Relaxed structures from a DFT study of an O vacancy near the interface of amorphous Al2O3 on amorphous In3GaZn2O8

They can include metastable forms and reference structures, such as a clean host or a free molecule. Learned potentials proposed many of the starting structures, and made any amorphous part.

A reaction's end (Al52Ga10HIn30O157Zn20, charge +1), relaxed in r2SCAN:
270
Lattice="11 0 0 0 11 0 0 0 26.1985" pbc="T T T"
O 0.357 10.079 0.172
O 7.608 9.531 0.284
In 8.197 3.576 0.423
O 5.504 7.199 0.593
In 2.539 3.763 0.668
Zn 7.015 0.306 0.844
Zn 3.637 0.357 0.802
O 9.217 5.217 1.011
Ga 5.71 5.289 1.065
In 9.456 9.132 1.113
O 5.971 3.211 1.155
In 3.441 7.472 1.163
O 1.319 7.771 1.161
O 3.841 5.241 1.438
In 0.085 6.055 1.434
Zn 0.024 2.433 1.621
O 9.155 2.26 1.688
O 3.282 9.686 1.749
O 3.294 2.054 1.919
Zn 1.347 9.768 1.96
O 1.017 3.991 2.261
O 5.868 0.142 2.412
O 9.463 7.507 2.419
O 0.859 0.807 2.558
O 8.873 10.554 2.578
O 6.526 5.679 2.742
Zn 8.46 5.75 2.735
In 5.335 2.137 2.808
O 3.943 7.274 3.202
Zn 4.129 5.205 3.446
Ga 10.332 0.104 3.547
Ga 2.339 1.557 3.475
Zn 8.873 2.744 3.53
O 0.584 6.525 3.617
O 0.259 9.456 3.634
In 4.282 9.47 3.598
O 7.168 1.986 3.947
O 9.442 4.522 4.013
Ga 10.206 7.745 4.137
O 4.723 3.545 4.208
O 6.165 8.94 4.19
In 7.271 10.72 4.153
O 3.559 0.393 4.272
In 0.649 4.445 4.322
Zn 2.316 7.135 4.336
O 10.055 1.538 4.61
In 6.422 6.91 4.59
O 2.655 5.298 4.835
O 1.773 2.595 4.884
O 8.549 7.149 5.017
O 2.953 8.739 5.241
Zn 1.185 9.508 5.388
In 6.317 2.897 5.637
O 8.868 10.184 5.56
O 6.856 5.018 5.683
O 10.858 8.112 5.908
O 6.344 0.497 5.983
Zn 4.311 0.52 6.055
In 8.964 5.008 6.071
In 3.142 3.912 6.215
O 0.113 4.86 6.31
O 5.156 6.95 6.279
In 9.166 1.064 6.477
Zn 1.182 1.605 6.522
O 4.517 2.393 6.613
O 8.136 2.97 6.748
In 8.887 8.431 6.859
O 1.188 10.675 6.871
Zn 0.393 6.58 7.083
In 3.892 8.274 7.149
Zn 5.866 5.497 7.325
O 10.621 1.999 7.52
O 4.295 10.32 7.62
O 2.126 2.849 7.738
O 9.371 6.445 7.661
O 1.792 7.773 7.879
O 7.169 8.75 8.001
In 6.431 10.768 8.004
O 4.174 4.734 8.079
Ga 0.938 9.484 8.222
O 8.362 0.557 8.376
In 4 2.557 8.705
O 10.18 9.167 8.793
O 5.949 1.721 8.907
In 7.782 2.781 8.851
O 6.833 4.831 8.916
In 0.383 3.036 9.1
Zn 8.64 5.609 9.253
O 4.372 8.051 9.261
O 9.446 3.861 9.703
Zn 2.291 7.513 9.826
O 1.813 9.668 9.847
In 6.569 8.184 9.94
In 3.948 10.131 9.877
O 3.248 1.101 10.011
In 4.834 5.208 10.056
In 9.272 0.073 10.165
O 6.07 10.231 10.201
Ga 10.165 8.054 10.338
O 10.842 1.365 10.394
O 1.84 3.742 10.391
O 8.51 7.206 10.417
O 0.541 6.912 10.623
Zn 1.48 0.448 10.662
O 4.641 3.255 10.721
Zn 5.964 1.636 10.916
O 7.956 1.669 10.867
O 3.211 6.31 11.063
O 6.023 6.496 11.164
O 9.86 9.516 11.519
Ga 3.005 2.739 11.555
In 9.248 2.949 11.83
In 1.436 5.309 11.842
O 3.724 9.54 12.01
Zn 7.881 6.366 12.137
O 2.098 1.286 12.322
In 4.486 7.486 12.296
O 10.836 4.031 12.421
O 7.961 4.514 12.604
O 5.294 1.24 12.678
O 6.25 8.586 12.654
O 2.892 4.069 12.842
Zn 5.516 10.357 12.768
O 9.998 1.404 13.285
Ga 9.914 8.951 13.291
O 8.698 7.549 13.498
Ga 0.816 1.439 13.582
In 2.442 9.475 13.638
O 0.614 8.376 13.745
O 0.922 5.655 14.049
O 3.391 7.54 14.006
Al 10.95 4.226 14.147
Ga 5.87 2.052 14.195
O 5.668 3.901 14.246
Al 7.516 4.2 14.279
Zn 3.838 4.5 14.344
O 7.678 2.404 14.482
In 7.126 8.51 14.559
O 1.286 10.954 14.572
O 0.924 2.88 14.719
O 6.338 10.454 14.659
O 9.39 9.909 14.813
Al 0.74 7.089 14.961
O 9.449 4.475 15.061
In 9.124 1.059 15.19
O 7.274 5.688 15.354
O 3.038 9.395 15.729
Al 3.623 7.646 15.843
O 5.224 1.565 15.923
O 4.026 5.765 15.893
O 10.195 7.247 15.878
O 5.598 7.681 15.922
Al 8.959 5.96 15.961
O 1.905 6.894 16.248
Al 6.134 0.063 16.274
O 2.985 3.516 16.293
Al 9.738 8.956 16.306
Al 1.784 10.53 16.254
Al 5.751 5.844 16.366
Al 1.212 2.63 16.463
O 8.054 8.458 16.619
O 10.382 2.039 16.667
Al 2.37 5.19 16.684
O 7.819 0.372 16.789
O 2.043 1.14 16.888
Al 4.519 2.859 16.946
O 0.264 9.722 16.944
O 0.635 4.29 17.062
O 5.71 4.172 17.212
Al 9.757 3.556 17.361
O 5.472 9.863 17.39
O 8.871 5.146 17.544
Al 6.501 8.285 17.463
O 8.025 2.866 17.797
O 6.582 6.409 17.941
O 3.829 7.776 17.854
Al 7.239 4.428 18.094
Al 7.912 1.216 18.333
Al 4.06 9.428 18.337
O 2.554 10.272 18.26
O 2.52 5.311 18.449
O 4.19 2.034 18.463
Al 2.539 1.15 18.706
Al 0.797 9.625 18.678
O 1.406 2.548 18.859
Al 2.669 6.985 18.914
Al 1.066 4.358 19.038
O 6.459 0.637 19.175
O 10.174 3.481 19.173
O 1.277 8.006 19.211
O 6.769 8.56 19.236
O 10.094 9.097 19.25
O 9.31 0.896 19.379
O 0.016 5.743 19.471
O 0.721 0.163 19.644
Al 10.863 1.851 19.579
Al 7.17 6.82 19.627
Al 10.563 7.428 19.836
O 7.458 4.707 19.856
Al 9.383 5.013 19.916
O 8.866 6.784 19.932
Al 5.061 1.594 19.975
O 4.495 9.399 20.148
Al 6.383 10.042 20.278
Al 9.499 10.372 20.281
O 3.284 0.917 20.427
O 3.445 6.83 20.497
O 5.931 6.403 20.839
O 1.804 4.31 20.883
O 5.829 2.889 21.011
O 7.976 10.253 21.079
Al 4.876 7.792 21.199
O 0.396 1.9 21.331
Al 6.143 4.67 21.317
O 5.53 0.417 21.374
Al 0.959 0.186 21.514
Al 2.898 5.518 21.527
Al 3.805 10.554 21.468
O 9.748 4.648 21.626
O 10.864 7.441 21.605
O 2.104 9.748 21.619
O 10.436 10.333 21.782
O 6.146 8.847 21.922
Al 1.345 3.115 22.099
Al 6.458 1.708 22.348
O 4.282 4.706 22.298
Al 1.274 8.262 22.296
Al 10.986 5.763 22.467
O 1.829 6.496 22.613
O 8.102 2.367 22.716
H 3.115 7.332 22.748
O 3.877 7.973 22.733
Al 7.51 9.623 22.663
O 7.09 4.942 22.867
O 2.732 2.419 23.01
Al 8.726 4.189 23.012
O 0.662 4.163 23.316
O 3.96 10.87 23.293
O 6.954 0.119 23.543
O 1.023 0.411 23.452
Al 4.083 3.44 23.532
O 8.894 8.942 23.542
Al 10.345 10.052 23.509
O 5.519 2.427 23.699
O 9.748 5.906 23.76
Al 2.66 0.86 23.899
O 0.626 8.813 23.874
Al 8.561 1.636 24.287
Al 6.351 5.874 24.27
Al 4.361 7.671 24.438
Al 5.384 10.783 24.378
Al 9.19 7.39 24.464
O 9.812 0.411 24.583
O 9.336 3.408 24.596
O 7.519 7.111 24.934
O 5.422 9.089 24.866
Al 0.064 3.911 24.959
O 3.949 3.422 25.311
O 2.83 7.927 25.32
Al 0.543 0.644 25.377
O 2.356 0.637 25.576
O 7.431 1.841 25.645
Al 5.638 2.61 25.596
O 6.491 4.65 25.571
Al 1.015 8.386 25.623
O 5.166 0.783 25.825
O 0.469 2.381 25.843
O 10.25 7.759 25.819
Al 6.589 8.259 25.924
O 1 5.013 25.966

A reaction's end (Al52Ga10HIn30O157Zn20, charge +1), relaxed in r2SCAN:
270
Lattice="11 0 0 0 11 0 0 0 26.1985" pbc="T T T"
O 7.666 9.569 0.243
O 0.331 10.038 0.184
In 8.254 3.455 0.39
In 2.569 3.761 0.695
O 5.563 7.343 0.723
Zn 3.584 0.311 0.772
O 6.095 3.259 1.001
Zn 7.538 0.359 1.146
O 9.169 5.115 1.081
In 3.45 7.51 1.13
O 1.308 7.734 1.147
In 9.479 9.04 1.069
Ga 5.751 5.5 1.162
O 3.882 5.258 1.421
In 0.062 6.018 1.409
Zn 0.013 2.328 1.626
O 9.097 2.073 1.688
O 3.271 9.68 1.77
O 3.337 2.045 1.891
Zn 1.331 9.744 1.95
O 1.002 3.899 2.266
O 6.002 0.174 2.379
O 9.484 7.441 2.4
O 0.888 0.764 2.587
O 8.886 10.485 2.56
In 5.437 2.158 2.688
O 6.551 5.686 2.82
Zn 8.482 5.703 2.81
O 3.912 7.256 3.188
Ga 2.386 1.553 3.473
Zn 8.911 2.7 3.534
Zn 4.13 5.189 3.458
Ga 10.337 0.048 3.561
O 0.583 6.47 3.604
O 0.251 9.404 3.635
In 4.241 9.425 3.629
O 7.199 1.99 3.953
O 4.783 3.512 4.09
O 9.46 4.462 4.05
Ga 10.218 7.704 4.127
O 6.13 8.943 4.236
In 7.232 10.72 4.2
O 3.564 0.359 4.277
In 0.666 4.401 4.316
Zn 2.299 7.099 4.33
O 10.073 1.492 4.609
In 6.434 6.921 4.65
O 2.676 5.264 4.835
O 1.794 2.574 4.891
O 8.562 7.129 4.997
O 2.92 8.703 5.25
Zn 1.167 9.49 5.404
In 6.289 2.921 5.6
O 8.857 10.175 5.552
O 6.867 5.025 5.709
O 10.855 8.079 5.903
O 6.333 0.525 6
Zn 4.304 0.557 6.058
In 8.986 4.94 6.109
In 3.047 3.959 6.322
O 0.169 4.849 6.312
O 5.113 6.916 6.287
In 9.162 1.055 6.486
Zn 1.16 1.595 6.517
O 4.486 2.45 6.585
O 8.105 2.952 6.743
In 8.902 8.407 6.86
O 1.113 10.67 6.875
Zn 0.396 6.568 7.098
In 3.88 8.272 7.154
Zn 5.847 5.478 7.343
O 10.593 2.095 7.463
O 4.286 10.323 7.604
O 9.37 6.402 7.658
O 2.113 2.787 7.782
O 1.787 7.767 7.882
O 7.158 8.723 7.956
In 6.432 10.752 8
O 4.139 4.735 8.108
Ga 0.924 9.475 8.236
O 8.368 0.543 8.384
In 4.008 2.531 8.71
O 10.167 9.125 8.776
O 5.946 1.704 8.906
In 7.771 2.769 8.853
O 6.813 4.818 8.926
In 0.362 3.009 9.126
Zn 8.627 5.59 9.267
O 4.376 8.045 9.251
O 9.425 3.842 9.72
Zn 2.274 7.513 9.836
O 1.815 9.646 9.849
In 6.563 8.16 9.906
In 3.96 10.114 9.881
O 3.265 1.073 10.014
In 4.809 5.202 10.083
In 9.239 0.069 10.2
O 6.094 10.207 10.171
O 10.855 1.307 10.341
Ga 10.15 8.042 10.34
O 1.825 3.744 10.398
O 8.494 7.197 10.405
O 0.521 6.896 10.615
Zn 1.498 0.429 10.671
O 4.628 3.243 10.72
Zn 5.948 1.626 10.922
O 7.941 1.67 10.877
O 3.198 6.32 11.068
O 6.011 6.501 11.159
O 9.846 9.507 11.513
Ga 2.992 2.754 11.57
In 9.199 2.962 11.875
In 1.419 5.312 11.852
O 3.73 9.543 12.008
Zn 7.862 6.396 12.149
O 2.088 1.3 12.318
In 4.487 7.488 12.306
O 10.823 4.012 12.425
O 7.933 4.541 12.604
O 5.293 1.237 12.684
O 6.246 8.584 12.672
O 2.898 4.09 12.844
Zn 5.507 10.354 12.804
O 9.994 1.39 13.276
Ga 9.913 8.965 13.297
O 8.696 7.565 13.496
Ga 0.811 1.445 13.589
In 2.446 9.479 13.64
O 0.616 8.385 13.723
O 0.902 5.668 14.024
O 3.386 7.543 14.005
Ga 5.876 2.063 14.193
Al 10.938 4.234 14.153
O 5.665 3.908 14.251
Al 7.509 4.225 14.289
O 7.69 2.42 14.449
Zn 3.829 4.498 14.37
In 7.128 8.519 14.576
O 1.298 10.96 14.567
O 0.908 2.885 14.724
O 6.336 10.465 14.669
O 9.391 9.926 14.814
Al 0.741 7.101 14.946
O 9.429 4.5 15.043
In 9.128 1.08 15.2
O 7.265 5.716 15.356
O 3.052 9.404 15.721
Al 3.624 7.651 15.849
O 5.23 1.588 15.919
O 4.031 5.784 15.9
O 10.197 7.265 15.858
O 5.602 7.701 15.937
Al 8.957 5.985 15.956
O 1.906 6.904 16.227
Al 6.127 0.08 16.282
O 2.987 3.541 16.269
Al 9.751 8.97 16.307
Al 1.803 10.543 16.257
Al 5.75 5.873 16.386
Al 1.206 2.654 16.478
O 8.065 8.474 16.62
O 10.37 2.071 16.682
Al 2.357 5.207 16.688
O 7.812 0.408 16.784
O 2.039 1.161 16.874
Al 4.524 2.892 16.936
O 0.271 9.74 16.928
O 0.628 4.324 17.038
O 5.717 4.203 17.221
Al 9.764 3.599 17.382
O 5.479 9.873 17.397
O 8.877 5.187 17.541
Al 6.517 8.301 17.478
O 8.022 2.91 17.816
O 3.841 7.769 17.869
O 6.601 6.435 17.963
Al 7.247 4.482 18.107
O 2.571 10.284 18.223
Al 7.904 1.254 18.328
Al 4.063 9.427 18.334
O 4.184 2.064 18.438
O 2.528 5.313 18.446
Al 2.526 1.163 18.695
Al 0.811 9.638 18.66
O 1.409 2.589 18.823
Al 2.68 6.977 18.939
Al 1.088 4.384 19.081
O 6.45 0.662 19.165
O 10.175 3.512 19.184
O 1.302 8.02 19.151
O 6.804 8.592 19.237
O 10.121 9.108 19.253
O 9.304 0.91 19.362
Al 10.863 1.874 19.544
O 0.027 5.767 19.478
O 0.754 0.216 19.564
Al 7.192 6.864 19.673
Al 5.045 1.607 19.946
O 7.466 4.771 19.873
Al 10.642 7.463 19.904
Al 9.408 5.056 19.96
O 8.899 6.835 20.037
O 4.508 9.412 20.139
Al 9.46 10.375 20.245
Al 6.359 10.057 20.264
O 3.327 0.938 20.393
O 3.382 6.809 20.55
O 5.893 6.45 20.847
O 1.83 4.314 20.922
O 5.832 2.923 20.974
O 7.948 10.245 21.059
O 0.413 1.909 21.289
Al 6.139 4.712 21.3
Al 4.78 7.819 21.273
Al 0.93 0.193 21.448
O 5.553 0.437 21.382
Al 3.773 10.551 21.458
O 9.776 4.652 21.646
O 0.133 7.464 21.618
O 2.081 9.841 21.557
Al 2.897 5.53 21.658
O 10.391 10.4 21.725
O 6.126 8.829 21.971
Al 1.323 3.111 22.111
Al 6.466 1.768 22.26
O 4.334 4.684 22.328
Al 1.692 8.157 22.397
Al 0.055 5.784 22.507
O 3.606 8.208 22.616
Al 7.541 9.571 22.63
O 8.103 2.343 22.74
O 1.828 6.304 22.824
O 7.088 4.977 22.861
O 2.719 2.408 23.039
Al 8.755 4.235 23.056
O 3.95 10.905 23.271
O 0.975 0.399 23.441
O 0.578 4.054 23.354
Al 10.438 9.981 23.415
Al 4.109 3.379 23.499
O 8.955 8.895 23.455
O 7.027 0.066 23.575
O 5.55 2.366 23.691
O 9.725 5.931 23.715
Al 2.613 0.825 23.889
O 0.736 8.8 23.863
Al 6.272 6.112 24.052
Al 8.381 1.317 24.19
Al 4.215 7.81 24.212
Al 5.375 10.773 24.329
Al 9.174 7.392 24.425
O 9.778 0.291 24.543
O 9.26 3.53 24.677
O 5.365 9.104 24.838
O 7.477 7.185 24.886
Al 0.019 3.838 24.987
Al 0.469 0.595 25.34
O 4.058 3.465 25.304
O 2.832 7.958 25.331
H 5.229 4.547 25.412
O 6.134 4.988 25.494
O 2.287 0.646 25.572
O 7.429 1.735 25.633
Al 5.645 2.369 25.588
Al 1.019 8.36 25.599
O 5.047 0.723 25.769
O 10.26 7.693 25.782
O 0.335 2.301 25.866
Al 6.559 8.351 25.905
O 0.997 4.927 25.992

A reaction's end (Al52Ga10HIn30O157Zn20, charge +1), relaxed in r2SCAN:
270
Lattice="11 0 0 0 11 0 0 0 26.1985" pbc="T T T"
O 0.327 10.058 0.207
O 7.549 9.482 0.284
In 8.226 3.524 0.405
O 5.452 7.12 0.459
In 2.522 3.729 0.665
Zn 3.606 0.332 0.788
Zn 7.001 0.274 0.853
O 9.165 5.211 0.99
O 5.982 3.22 1.146
Ga 5.691 5.258 1.054
In 3.42 7.441 1.145
O 1.287 7.721 1.146
In 9.414 9.106 1.107
O 3.82 5.213 1.429
In 0.06 6.008 1.434
Zn 0.025 2.377 1.645
O 9.152 2.232 1.705
O 3.265 9.659 1.743
O 3.282 2.032 1.914
Zn 1.329 9.738 1.968
O 0.997 3.962 2.268
O 5.852 0.128 2.414
O 9.45 7.478 2.412
O 0.855 0.772 2.586
O 8.85 10.531 2.572
O 6.499 5.701 2.718
Zn 8.435 5.729 2.732
In 5.33 2.126 2.795
O 3.93 7.258 3.178
Zn 4.123 5.193 3.443
Ga 2.335 1.538 3.485
Zn 8.863 2.731 3.539
Ga 10.307 0.07 3.562
O 0.573 6.499 3.612
O 0.238 9.424 3.635
In 4.265 9.454 3.592
O 7.155 1.972 3.942
O 9.427 4.513 4.009
Ga 10.196 7.719 4.13
O 4.723 3.531 4.191
O 6.15 8.928 4.184
In 7.255 10.709 4.159
O 3.559 0.377 4.274
In 0.642 4.424 4.324
Zn 2.303 7.115 4.325
O 10.043 1.522 4.608
In 6.417 6.903 4.594
O 2.651 5.282 4.832
O 1.771 2.579 4.892
O 8.54 7.139 5.014
O 2.939 8.719 5.23
Zn 1.171 9.487 5.391
O 8.872 10.177 5.548
In 6.308 2.886 5.633
O 6.848 5.007 5.674
O 10.851 8.088 5.903
O 6.343 0.489 5.987
Zn 4.308 0.51 6.058
In 8.957 4.991 6.073
In 3.125 3.909 6.231
O 0.109 4.848 6.306
O 5.137 6.928 6.269
In 9.164 1.055 6.483
Zn 1.178 1.594 6.534
O 4.507 2.387 6.608
O 8.125 2.96 6.747
In 8.891 8.42 6.858
O 1.167 10.662 6.869
Zn 0.386 6.566 7.088
In 3.883 8.259 7.143
Zn 5.862 5.484 7.322
O 10.612 2.016 7.514
O 4.294 10.303 7.612
O 9.364 6.427 7.66
O 2.121 2.835 7.751
O 1.787 7.761 7.877
O 7.164 8.733 7.978
In 6.432 10.756 8.006
O 4.168 4.723 8.078
Ga 0.934 9.474 8.228
O 8.365 0.546 8.382
In 4.001 2.542 8.707
O 10.177 9.148 8.789
O 5.952 1.712 8.909
In 7.783 2.775 8.856
O 6.828 4.825 8.913
In 0.377 3.026 9.114
O 4.376 8.032 9.249
Zn 8.638 5.599 9.261
O 9.44 3.853 9.719
Zn 2.28 7.504 9.83
O 1.815 9.65 9.849
In 6.568 8.162 9.919
In 3.955 10.11 9.876
O 3.258 1.076 10.001
In 4.818 5.207 10.056
In 9.266 0.073 10.181
O 6.081 10.209 10.188
Ga 10.159 8.048 10.343
O 10.854 1.343 10.384
O 1.829 3.746 10.402
O 8.504 7.199 10.416
O 0.529 6.9 10.624
Zn 1.496 0.439 10.666
O 4.633 3.249 10.718
Zn 5.958 1.628 10.917
O 7.955 1.671 10.875
O 3.204 6.311 11.065
O 6.021 6.488 11.16
O 9.856 9.512 11.52
Ga 3 2.756 11.567
In 9.234 2.949 11.864
In 1.425 5.311 11.86
O 3.737 9.533 12.006
Zn 7.877 6.381 12.151
O 2.105 1.296 12.319
In 4.493 7.476 12.301
O 10.832 4.018 12.451
O 7.974 4.534 12.638
O 5.31 1.23 12.681
O 6.255 8.572 12.672
O 2.902 4.085 12.849
Zn 5.523 10.346 12.781
O 10.011 1.391 13.291
Ga 9.923 8.958 13.299
O 8.707 7.556 13.505
Ga 0.831 1.44 13.592
In 2.458 9.471 13.639
O 0.625 8.378 13.735
O 0.915 5.66 14.047
O 3.4 7.538 14.006
Ga 5.89 2.044 14.197
Al 10.955 4.224 14.179
O 5.675 3.892 14.256
Al 7.511 4.205 14.305
Zn 3.842 4.487 14.367
O 7.7 2.407 14.472
In 7.14 8.518 14.575
O 1.31 10.951 14.568
O 0.931 2.874 14.735
O 6.345 10.459 14.668
O 9.398 9.915 14.82
Al 0.752 7.097 14.959
O 9.469 4.465 15.131
In 9.148 1.07 15.208
O 7.287 5.69 15.379
O 3.067 9.397 15.726
Al 3.638 7.646 15.847
O 5.243 1.575 15.926
O 4.044 5.776 15.897
O 10.211 7.258 15.874
O 5.618 7.69 15.938
Al 8.969 5.983 15.989
O 1.922 6.904 16.237
Al 6.142 0.069 16.284
O 3.004 3.532 16.275
Al 9.76 8.963 16.312
Al 1.814 10.534 16.255
Al 5.759 5.862 16.391
Al 1.228 2.643 16.489
O 8.076 8.458 16.629
O 10.395 2.052 16.695
Al 2.375 5.202 16.684
O 7.826 0.393 16.791
O 2.063 1.148 16.875
Al 4.537 2.88 16.94
O 0.282 9.733 16.932
O 0.651 4.319 17.038
O 5.723 4.194 17.228
Al 9.778 3.603 17.34
O 5.494 9.865 17.404
Al 6.525 8.288 17.483
O 8.892 5.195 17.584
O 8.036 2.907 17.794
O 3.855 7.763 17.872
O 6.603 6.426 17.973
Al 7.255 4.47 18.11
O 2.581 10.277 18.232
Al 7.917 1.254 18.325
Al 4.072 9.42 18.333
O 4.197 2.055 18.445
O 2.547 5.309 18.442
Al 2.542 1.154 18.696
Al 0.82 9.635 18.665
O 1.425 2.581 18.816
Al 2.688 6.972 18.935
Al 1.101 4.38 19.064
O 6.463 0.664 19.17
O 10.192 3.509 19.159
O 1.314 8.022 19.169
O 6.801 8.579 19.249
O 10.129 9.108 19.261
O 9.311 0.908 19.366
Al 10.872 1.87 19.529
O 0.048 5.772 19.463
O 0.763 0.209 19.572
Al 7.198 6.85 19.681
O 7.468 4.754 19.875
Al 9.426 5.054 19.913
Al 10.646 7.46 19.901
Al 5.054 1.606 19.956
O 8.907 6.825 20.023
O 4.515 9.407 20.145
Al 6.367 10.059 20.256
Al 9.466 10.374 20.255
O 3.329 0.935 20.399
O 3.402 6.808 20.544
O 1.857 4.317 20.91
O 5.911 6.438 20.873
O 5.832 2.907 20.993
O 7.948 10.239 21.061
O 0.414 1.91 21.28
Al 6.147 4.689 21.292
Al 4.798 7.821 21.253
O 5.548 0.423 21.382
Al 0.938 0.193 21.453
Al 3.79 10.56 21.463
O 9.811 4.655 21.61
O 0.109 7.462 21.625
O 2.097 9.836 21.584
Al 2.909 5.536 21.66
O 10.397 10.404 21.737
O 6.123 8.817 22.004
Al 1.341 3.11 22.086
Al 6.474 1.733 22.298
O 4.344 4.713 22.369
Al 1.658 8.157 22.398
Al 0.056 5.777 22.507
O 3.62 8.163 22.621
Al 7.527 9.606 22.646
O 8.126 2.34 22.691
O 7.153 4.906 22.821
O 1.823 6.312 22.813
O 2.73 2.398 23
Al 8.809 4.134 22.977
O 0.591 4.052 23.334
O 3.963 10.891 23.301
O 0.98 0.408 23.446
Al 10.425 10.021 23.438
Al 4.089 3.39 23.526
O 8.941 8.926 23.475
O 7.019 0.117 23.565
O 5.533 2.376 23.694
O 9.733 5.901 23.739
Al 2.619 0.837 23.882
O 0.711 8.806 23.871
H 5.042 6.548 24.065
Al 6.539 5.779 24.224
Al 8.505 1.518 24.254
Al 4.107 8.027 24.259
Al 9.193 7.403 24.405
Al 5.407 10.851 24.351
O 9.797 0.34 24.575
O 9.307 3.374 24.609
O 7.47 7.153 24.814
O 5.378 9.126 24.826
Al 0.045 3.833 24.973
O 3.956 3.404 25.305
Al 0.505 0.601 25.371
O 2.781 8.01 25.357
O 6.463 4.628 25.527
O 2.329 0.594 25.561
Al 5.638 2.592 25.598
Al 0.959 8.394 25.631
O 7.421 1.804 25.65
O 5.156 0.778 25.839
O 10.199 7.769 25.794
O 0.444 2.323 25.875
Al 6.522 8.245 25.868
O 0.972 4.955 25.972
